Relaxed surfaces of SSc5Se4 (R-3m)

Miller indices refer to the conventional cell with roughly a = 3.8 Å, c = 46.9 Å. A slab's termination, or an adsorbate's site, needn't be the most stable one. Unless it was free, the lattice is the bulk crystal's, which may come from another functional.

A (1 0 -1 10) slab (4 S, 20 Sc and 16 Se atoms), relaxed in r2SCAN with the first 20 atoms held:
40
Lattice="3.8167 0 0 0 19.1841 0 0 0 23.2663" pbc="T T F"
Se 0 11.619 10.232
Sc 1.908 13.646 10.156
Sc 1.908 1.943 10.291
Se 0 3.86 10.292
Sc 1.908 5.795 10.28
Se 0 7.731 10.268
Sc 1.908 9.648 10.269
S 0 15.387 10.28
Se 0 19.156 10.328
Sc 1.908 17.129 10.405
Se 1.908 13.517 12.938
Sc 0 15.545 12.862
Se 1.908 1.87 13.034
Sc 0 3.841 12.997
Se 1.908 5.758 12.998
Sc 0 7.694 12.986
Se 1.908 9.63 12.974
Sc 0 11.546 12.975
S 1.908 17.286 12.986
Sc 0 19.027 13.11
Se 1.908 1.921 7.389
Se 1.908 5.812 7.37
Se 1.908 9.724 7.36
S 1.908 13.51 7.463
Se 1.908 17.253 7.452
Sc 0 3.835 7.742
Sc 0 7.769 7.716
Sc 0 11.754 7.684
Sc 0 0.029 7.766
Sc 0 15.245 7.824
Sc 1.908 17.428 15.442
Sc 1.908 9.654 15.524
Sc 1.908 13.46 15.5
Sc 1.908 1.735 15.582
Sc 1.908 5.72 15.551
Se 0 15.42 15.814
S 0 19.163 15.803
Se 0 3.765 15.906
Se 0 7.677 15.897
Se 0 11.568 15.877

A (10-17) slab (8 S, 40 Sc and 32 Se atoms), relaxed in r2SCAN with the first 30 atoms held:
80
Lattice="7.6334 0 0 -1.9083 17.4963 0 0 0 26.7675" pbc="T T F"
Sc 0 7.126 11.315
Sc 3.817 7.126 11.315
Se 1.908 9.019 11.613
Se 5.725 9.019 11.613
Sc 0 10.934 11.9
Sc 3.817 10.934 11.9
Se 1.908 12.848 12.188
Se 5.725 12.848 12.188
Sc 0 14.741 12.485
Sc 3.817 14.741 12.485
Se 1.908 16.695 12.754
Se 5.725 16.695 12.754
Sc 1.908 1.213 12.992
Sc 5.725 1.213 12.992
S 0 2.914 13.384
S 3.817 2.914 13.384
Sc 1.908 4.615 13.776
Sc 5.725 4.615 13.776
Se 0 6.63 14.014
Se 3.817 6.63 14.014
Sc 1.908 8.583 14.282
Sc 5.725 8.583 14.282
Se 0 10.476 14.58
Se 3.817 10.476 14.58
Sc 1.908 12.391 14.867
Sc 5.725 12.391 14.867
Se 0 14.305 15.154
Se 3.817 14.305 15.154
Sc 1.908 16.198 15.452
Sc 5.725 16.198 15.452
S 0.001 0.285 7.476
Se 3.817 3.785 7.852
Se 0 3.865 7.97
Sc 1.83 1.895 8.075
Sc 5.803 1.894 8.075
Se 3.815 7.597 8.431
Se 0.001 7.559 8.474
Sc 1.954 5.647 8.597
Sc 5.68 5.649 8.597
Se -0.006 11.389 9.021
Se 3.822 11.391 9.021
Sc 1.904 9.405 9.1
Sc 5.729 9.397 9.099
Sc 1.906 13.231 9.666
Sc 5.727 13.268 9.668
Se 0.02 15.2 9.678
Se 3.797 15.198 9.679
Sc 5.725 17.239 9.958
Sc 1.908 17.235 10.115
S 1.898 1.459 10.493
S 5.735 1.459 10.493
Sc 0 3.2 10.732
Sc 3.817 3.193 10.666
Se 1.913 5.17 11.132
Se 5.72 5.17 11.132
Se 1.903 0.658 15.636
Se 5.73 0.658 15.636
Sc 3.817 2.628 16.035
Sc 0 2.635 16.102
S 1.918 4.369 16.275
S 5.715 4.369 16.274
Sc 0 6.09 16.653
Sc 3.817 6.086 16.81
Se 1.889 8.125 17.089
Se 5.745 8.126 17.089
Sc 0.002 10.094 17.101
Sc 3.815 10.056 17.099
Se 1.914 11.936 17.747
Se 5.719 11.933 17.746
Sc 0.005 13.92 17.667
Sc 3.813 13.927 17.669
Sc 1.863 0.181 18.17
Sc 5.771 0.179 18.17
Se 5.727 15.728 18.336
Se 1.907 15.766 18.294
Sc 1.986 3.933 18.692
Sc 5.647 3.934 18.692
Se 3.817 1.963 18.798
Se -0.001 2.043 18.916
S 3.816 5.543 19.292
